Relaxed structures from a DFT study of an O vacancy near the interface of amorphous HfO2 on amorphous InGaZn4O7

They can include metastable forms and reference structures, such as a clean host or a free molecule. Learned potentials proposed many of the starting structures, and made any amorphous part.

A reaction's end (Ga11HHf40In11O156Zn44, charge +1), relaxed in r2SCAN:
263
Lattice="11 0 0 0 11 0 0 0 26.5684" pbc="T T T"
O 4.399 8.618 0.111
O 10.952 7.124 0.547
O 2.964 6.472 0.636
In 1.498 2.518 0.854
O 6.776 8.979 0.911
O 9.723 9.503 0.876
Zn 7.344 7.119 1.116
Zn 0.16 10.796 1.054
O 6.182 5.557 1.313
Zn 5.896 1.808 1.443
Zn 2.874 8.374 1.427
O 1.878 9.976 1.446
O 1.297 4.484 1.472
O 5.179 10.987 1.52
In 7.991 10.523 1.581
O 10.871 1.582 2.022
Zn 4.426 6.012 1.963
Zn 3.334 0.06 2.157
Zn 10.171 7.929 2.183
O 7.804 1.455 2.297
O 2.637 1.861 2.486
Zn 5.547 9.152 2.507
O 5.397 3.258 2.591
O 8.905 4.132 2.679
Zn 6.931 4.374 2.698
Ga 9.307 2.368 2.769
O 8.426 7.261 2.787
O 4.243 7.81 2.856
Zn 1.469 5.178 3.225
O 3.451 5.432 3.611
O 7.055 9.963 3.581
Zn 0.989 1.842 3.723
O 0.114 6.512 3.653
In 3.739 3.222 3.754
O 10.264 9.176 3.917
O 3.997 10.572 4.009
In 9.049 5.712 4.128
Zn 5.793 0.235 4.392
O 1.719 3.531 4.446
Zn 8.209 8.683 4.448
O 9.96 1.878 4.512
O 7.095 4.881 4.628
Ga 3.638 7.066 4.582
O 2.196 8.353 4.578
Zn 10.138 10.942 4.721
Ga 0.408 7.956 4.775
O 5.032 2.059 5.043
O 1.279 0.302 5.098
Ga 2.744 10.033 5.173
Zn 6.372 3.362 5.478
O 8.274 7.199 5.68
O 5.055 7.39 5.709
Zn 1.048 4.685 5.929
O 10.05 4.959 5.872
Zn 9.564 3.064 6.103
Zn 6.527 6.143 6.095
O 8.902 10.404 6.118
O 2.371 6.085 6.291
O 6.013 10.843 6.395
O 0.09 7.933 6.582
Ga 1.189 1.345 6.654
O 7.772 2.423 6.745
Zn 4.68 1.303 6.78
Zn 5.368 8.983 6.759
Ga 7.691 0.506 6.949
O 0.456 2.985 6.935
O 5.361 4.505 6.885
O 3.299 9.497 6.891
In 9.469 6.567 7.333
O 2.859 1.135 7.42
Zn 10.193 9.559 7.369
Zn 3.714 5.291 7.475
Zn 1.994 7.648 7.556
O 0.13 0.273 7.725
O 7.635 5.523 7.994
In 6.599 3.647 8.422
O 6.349 8.342 8.372
O 5.245 2.017 8.517
Ga 2.664 10.449 8.473
Zn 0.639 3.88 8.725
O 7.708 0.27 8.764
O 10.672 5.559 8.756
O 9.408 8.384 8.764
O 2.605 4.137 8.886
O 3.514 6.889 8.855
O 1.486 9.057 8.865
Zn 3.317 2.348 9.208
Ga 0.239 0.913 9.457
Zn 4.638 8.354 9.472
Zn 5.752 0.535 9.63
In 6.729 6.452 9.62
O 4.203 10.247 9.602
O 2.041 0.758 9.847
O 10.673 2.587 9.823
In 7.716 9.341 9.805
O 5.351 4.875 10.039
In 10.955 8.923 10.315
Zn 8.271 1.343 10.445
O 7.377 3.11 10.441
In 3.298 5.494 10.439
O 10.106 10.866 10.407
Ga 10.255 5.902 10.487
O 8.407 6.105 10.919
O 6.051 7.975 10.892
O 4.063 2.082 11.045
O 0.52 7.088 11.11
O 6.905 10.974 11.113
Zn 5.567 3.326 11.351
O 8.935 8.853 11.513
In 3.324 10.966 11.527
Zn 8.395 4.258 11.689
Zn 10.761 2.618 11.774
O 10.387 4.538 11.753
O 1.575 9.778 11.941
O 2.278 4.57 12.059
O 3.703 6.855 12.118
Zn 2.068 7.942 12.183
O 9.084 1.576 12.329
Zn 9.411 10.602 12.263
Zn 2.729 2.642 12.399
Zn 8.245 7.398 12.549
Ga 5.154 7.922 12.6
O 4.697 9.714 12.599
O 0.999 1.805 12.977
Zn 0.627 5.427 13.028
Zn 6.371 10.753 12.958
O 5.117 3.968 13.161
O 3.7 0.918 13.463
O 6.52 6.972 13.461
Zn 3.47 5.106 13.596
O 8.164 4.08 13.651
Zn 1.045 10.847 13.694
O 6.537 1.592 13.808
O 1.389 7.105 13.79
Ga 8.27 2.227 13.884
O 9.512 6.702 13.9
O 10.184 9.971 13.921
Zn 6.419 5.037 14.01
Zn 10.771 8.122 14.334
O 7.156 9.528 14.277
O 2.913 3.186 14.398
O 10.946 4.298 14.605
Zn 4.052 10.241 14.598
Hf 4.777 2.233 14.672
O 4.506 8.193 14.741
O 2.159 9.692 14.89
Hf 1.08 2.667 14.98
Hf 9.281 5.269 15.248
O 9.373 1.72 15.269
O 3.118 5.739 15.418
Hf 2.572 7.692 15.448
Hf 8.724 10.212 15.415
Hf 6.489 7.799 15.547
O 0.963 0.824 15.604
O 7.254 5.776 15.649
O 4.742 0.69 16.022
O 5.109 3.761 16.043
O 8.444 8.291 16.131
O 0.635 7.9 16.174
H 8.248 3.765 16.28
O 7.537 0.477 16.449
O 10.232 9.942 16.687
O 1.806 3.298 16.794
Hf 1.295 10.261 16.884
O 5.381 6.612 17.019
O 5.876 9.125 16.996
Hf 3.352 4.623 17.103
O 9.737 5.962 17.056
O 2.9 8.803 17.194
Hf 8.764 2.026 17.271
Hf 6.556 4.783 17.439
Hf 10.129 7.946 17.521
Hf 5.854 0.099 17.623
O 10.22 3.484 18.016
O 1.946 0.688 18.09
Hf 4.464 7.974 18.197
O 10.194 1.002 18.287
O 7.284 2.991 18.251
O 2.937 6.246 18.261
Hf 0.915 2.301 18.502
O 4.867 4.34 18.5
O 0.385 9.309 18.694
O 7.678 5.877 18.757
O 7.576 0.442 18.89
O 8.74 8.687 18.904
O 4.753 9.931 18.961
O 0.16 6.685 19.15
O 5.137 1.546 19.19
O 2.313 3.823 19.181
Hf 9.569 5.105 19.156
Hf 9.363 10.601 19.586
O 5.619 7.441 19.825
Hf 1.803 5.688 20.041
Hf 4.187 3.278 20.093
Hf 7.217 2.041 20.311
Hf 7.659 7.687 20.282
O 8.651 3.645 20.363
O 0.634 2.031 20.509
Hf 1.143 8.896 20.459
Hf 4.395 0.032 20.554
O 2.74 7.585 20.57
O 2.427 10.406 20.597
O 10.94 4.67 20.726
O 8.98 1.145 20.837
O 8.976 6.407 20.933
O 5.905 3.47 21.089
O 10.881 10.415 21.061
O 3.369 1.73 21.186
O 3.53 5 21.179
O 8.355 9.542 21.264
O 6.208 0.542 21.399
Hf 10.012 2.762 21.573
Hf 4.691 7.408 21.672
Hf 1.601 0.814 21.873
O 4.726 9.482 21.869
O 10.963 8.004 22.033
O 6.714 8.003 22.148
O 1.389 5.948 22.295
Hf 10.202 5.914 22.469
O 5.731 5.908 22.621
O 7.839 2.566 22.651
Hf 6.614 10.052 22.704
O 1.698 3.205 22.917
Hf 9.908 9.899 22.862
O 10.837 1.177 22.961
Hf 6.527 4.097 22.978
O 1.606 9.729 22.988
Hf 2.902 4.656 23.122
O 10.285 3.966 23.203
O 3.559 7.331 23.349
O 8.26 5.508 23.439
Hf 1.524 7.709 23.469
O 8.293 10.918 23.542
O 4.599 3.501 23.616
O 2.4 0.988 23.791
O 8.838 8.298 23.776
Hf 7.11 7.104 24.098
O 5.726 0.625 24.216
Hf 0.509 2.487 24.517
O 10.938 6.74 24.465
O 6.066 8.92 24.488
Hf 7.744 1.523 24.652
O 2.43 5.7 24.821
O 10.779 9.701 24.75
Hf 4.072 1.901 24.859
Zn 9.12 4.171 24.901
O 7.17 3.592 24.967
Hf 1.849 10.441 25.011
O 9.53 2.117 25.117
O 5.6 6.125 25.238
O 2.138 8.422 25.284
Hf 3.907 7.164 25.456
O 2.385 2.945 25.569
Hf 9.847 8.119 25.65
O 10.965 4.135 25.735
O 3.671 0.045 25.777
O 8.184 7.024 25.908
O 0.821 0.901 26.047
Hf 5.562 10.194 26.063
O 7.293 0.39 26.302
Zn 5.911 4.417 26.273
O 5.107 2.62 26.389
Hf 1.093 5.651 26.408

A reaction's end (Ga11HHf40In11O156Zn44, charge +1), relaxed in r2SCAN:
263
Lattice="11 0 0 0 11 0 0 0 26.5684" pbc="T T T"
O 4.396 8.572 0.049
O 2.956 6.399 0.579
O 10.933 7.124 0.57
In 1.492 2.532 0.895
O 9.697 9.509 0.893
O 6.715 8.986 0.978
Zn 0.115 10.806 1.115
Zn 7.322 7.144 1.169
O 1.901 9.982 1.157
O 6.168 5.578 1.313
O 1.187 4.492 1.433
Zn 2.882 8.35 1.398
Zn 5.875 1.798 1.499
O 5.154 10.984 1.541
In 7.963 10.498 1.658
O 10.848 1.575 2.029
Zn 4.4 5.976 1.969
Zn 3.296 0.032 2.133
Zn 10.149 7.898 2.221
O 7.77 1.444 2.332
O 2.62 1.825 2.49
O 5.351 3.289 2.565
Zn 5.502 9.126 2.619
O 8.887 4.123 2.651
Zn 6.911 4.369 2.704
Ga 9.278 2.36 2.796
O 8.4 7.255 2.806
O 4.174 7.779 2.814
Zn 1.418 5.153 3.2
O 3.405 5.394 3.568
O 0.085 6.503 3.636
O 7.028 9.944 3.623
Zn 0.959 1.819 3.751
In 3.718 3.206 3.778
O 10.267 9.164 3.897
O 3.977 10.52 3.971
In 9.038 5.688 4.13
Zn 5.761 0.249 4.393
O 1.681 3.518 4.408
O 9.943 1.853 4.518
O 2.173 8.336 4.522
Zn 8.209 8.696 4.531
O 7.092 4.846 4.616
Ga 3.564 6.991 4.606
Zn 10.144 10.919 4.734
Ga 0.396 7.937 4.769
O 5.013 2.042 5.043
O 1.269 0.268 5.095
Ga 2.735 9.992 5.168
Zn 6.387 3.326 5.489
O 5.067 7.358 5.605
O 8.288 7.159 5.69
Zn 1.058 4.651 5.915
O 10.071 4.922 5.854
Zn 9.569 3.034 6.126
Zn 6.529 6.117 6.07
O 8.894 10.306 6.095
O 2.414 6.061 6.209
O 5.989 10.811 6.378
O 0.125 7.903 6.583
Ga 1.19 1.3 6.665
O 7.777 2.348 6.729
Zn 5.379 8.935 6.666
Zn 4.68 1.286 6.798
Ga 7.688 0.432 6.915
O 0.471 2.95 6.935
O 5.404 4.481 6.899
O 3.273 9.414 6.88
In 9.516 6.509 7.322
O 2.86 1.059 7.42
Zn 3.718 5.222 7.426
Zn 10.207 9.512 7.375
Zn 1.998 7.621 7.548
O 0.115 0.235 7.736
O 7.749 5.388 7.964
O 6.39 8.254 8.248
In 6.657 3.54 8.402
Ga 2.679 10.396 8.471
O 5.23 1.96 8.564
O 7.708 0.182 8.735
Zn 0.67 3.829 8.726
O 10.82 5.58 8.738
O 3.519 6.84 8.781
O 9.459 8.339 8.784
O 2.645 4.067 8.867
O 1.5 9.021 8.925
Zn 3.341 2.287 9.241
Zn 4.671 8.314 9.296
Ga 0.251 0.88 9.464
In 6.772 6.367 9.497
Zn 5.804 0.435 9.597
O 4.222 10.192 9.599
O 10.672 2.552 9.836
In 7.743 9.257 9.76
O 2.057 0.726 9.863
O 5.401 4.825 10.086
Zn 8.349 1.246 10.417
O 7.402 2.976 10.44
In 3.342 5.464 10.373
In 10.957 8.903 10.358
Ga 10.333 5.882 10.453
O 10.102 10.887 10.469
O 6.117 7.938 10.735
O 8.466 6.098 10.846
O 6.966 10.92 11.123
O 4.05 2.012 11.177
O 0.51 7.077 11.25
Zn 5.59 3.271 11.361
Zn 8.45 4.215 11.496
O 8.96 8.82 11.522
In 3.325 10.936 11.521
O 10.426 4.5 11.712
Zn 10.735 2.564 11.793
O 2.274 4.612 12.013
O 3.748 6.808 12.11
O 1.612 9.775 12.071
Zn 2.63 2.716 12.298
Zn 2.124 7.928 12.258
Ga 5.237 7.863 12.342
Zn 9.336 10.55 12.311
O 9.155 1.507 12.55
Zn 8.39 7.29 12.502
O 4.702 9.603 12.548
Zn 6.347 10.735 12.933
O 1.032 1.751 12.982
Zn 0.648 5.497 12.956
O 5.135 3.974 13.213
O 8.164 4.164 13.448
O 6.539 7.036 13.404
Zn 3.455 5.173 13.521
O 3.806 0.695 13.705
O 6.552 1.576 13.779
Zn 6.517 5.119 13.786
Zn 0.981 10.787 13.761
Ga 8.211 2.341 13.893
O 9.555 6.617 13.934
O 1.507 7.102 13.904
O 10.134 9.859 13.982
O 2.943 3.119 14.303
O 7.091 9.505 14.282
Zn 10.838 8.026 14.384
Zn 3.882 9.928 14.425
Hf 4.777 2.194 14.587
O 0.143 4.394 14.561
Hf 1.105 2.676 14.931
O 4.399 8.144 14.952
O 2.03 9.629 15.089
Hf 9.321 5.073 15.188
H 4.932 4.709 15.402
O 3.201 5.639 15.429
Hf 6.446 7.821 15.42
Hf 8.699 10.01 15.444
O 9.137 2.843 15.454
O 0.645 0.865 15.621
O 7.237 5.672 15.609
Hf 2.51 7.519 15.741
O 5.114 3.985 16.019
O 8.356 8.171 16.185
O 7.848 0.605 16.326
O 4.989 1.319 16.347
O 0.559 7.753 16.286
O 1.878 3.185 16.738
O 10.179 9.826 16.741
O 5.988 9.438 16.846
Hf 1.208 10.278 16.933
O 9.634 5.83 17.02
O 5.471 6.871 17.051
Hf 3.287 4.545 17.186
Hf 8.954 2.09 17.375
O 2.904 8.828 17.38
Hf 6.106 0.397 17.615
Hf 6.575 5.164 17.554
Hf 10.043 7.86 17.591
O 7.689 3.539 17.854
O 2.095 0.668 18
O 10.408 3.439 17.964
O 2.548 6.161 18.018
Hf 4.716 8.431 18.092
O 10.397 0.932 18.318
Hf 1.067 2.257 18.504
O 4.911 4.492 18.519
O 0.378 9.29 18.745
O 7.799 0.875 18.841
O 7.755 6.162 18.848
O 8.707 8.848 18.938
O 4.988 10.25 18.915
O 2.485 3.758 19.105
Hf 9.585 5.028 19.093
O 0.013 6.67 19.124
O 5.377 1.755 19.329
Hf 9.475 10.68 19.664
O 5.636 7.668 19.788
Hf 1.757 5.67 19.922
Hf 4.303 3.358 20.141
Hf 7.724 7.75 20.335
O 8.759 3.618 20.359
O 0.16 4.454 20.358
O 0.847 1.916 20.488
Hf 1.227 8.937 20.471
Hf 4.489 0.135 20.6
Hf 7.3 2.124 20.637
O 2.718 7.532 20.559
O 2.538 10.429 20.595
O 9.121 1.211 20.976
O 9.03 6.425 21.005
O 5.997 3.686 21.124
O 10.981 10.454 21.088
O 3.415 4.99 21.178
O 3.493 1.785 21.275
O 8.443 9.595 21.326
O 6.315 0.508 21.422
Hf 10.321 2.856 21.5
Hf 4.676 7.465 21.633
O 4.748 9.545 21.867
Hf 1.696 0.776 21.971
O 0.018 8.11 22.065
O 6.732 8.048 22.173
O 1.228 5.939 22.293
O 5.684 5.971 22.539
O 7.551 2.521 22.729
Hf 10.013 6.181 22.72
O 1.492 3.119 22.827
Hf 6.631 10.053 22.774
Hf 9.957 9.958 22.87
O 10.871 1.137 22.967
O 10.144 4.146 23.022
Hf 6.402 4.186 23.119
Hf 2.695 4.609 23.057
O 1.717 9.762 23.053
O 3.576 7.406 23.334
Hf 1.559 7.723 23.472
O 4.47 3.544 23.615
O 8.132 5.506 23.56
O 8.304 10.86 23.646
O 8.965 8.107 23.687
O 2.362 1.015 23.912
Hf 7.077 7.155 24.145
O 5.715 0.625 24.221
O 6.113 8.954 24.525
Hf 0.498 2.376 24.58
O 10.981 6.775 24.569
Hf 7.675 1.51 24.698
O 2.398 5.706 24.737
Zn 9.116 4.112 24.839
O 10.786 9.703 24.764
Hf 4.056 1.926 24.899
O 9.513 2.105 25.047
O 7.164 3.569 25.051
O 5.6 6.043 25.162
Hf 1.883 10.4 25.167
O 2.122 8.365 25.316
Hf 3.9 7.099 25.435
O 2.366 2.976 25.587
O 10.961 4.14 25.61
Hf 9.857 8.155 25.715
O 3.698 0.068 25.817
O 8.136 7.163 25.935
O 0.793 0.909 26.084
Hf 5.557 10.188 26.138
O 7.285 0.381 26.344
O 5.103 2.607 26.411
Zn 5.93 4.393 26.358
Hf 1.063 5.659 26.364
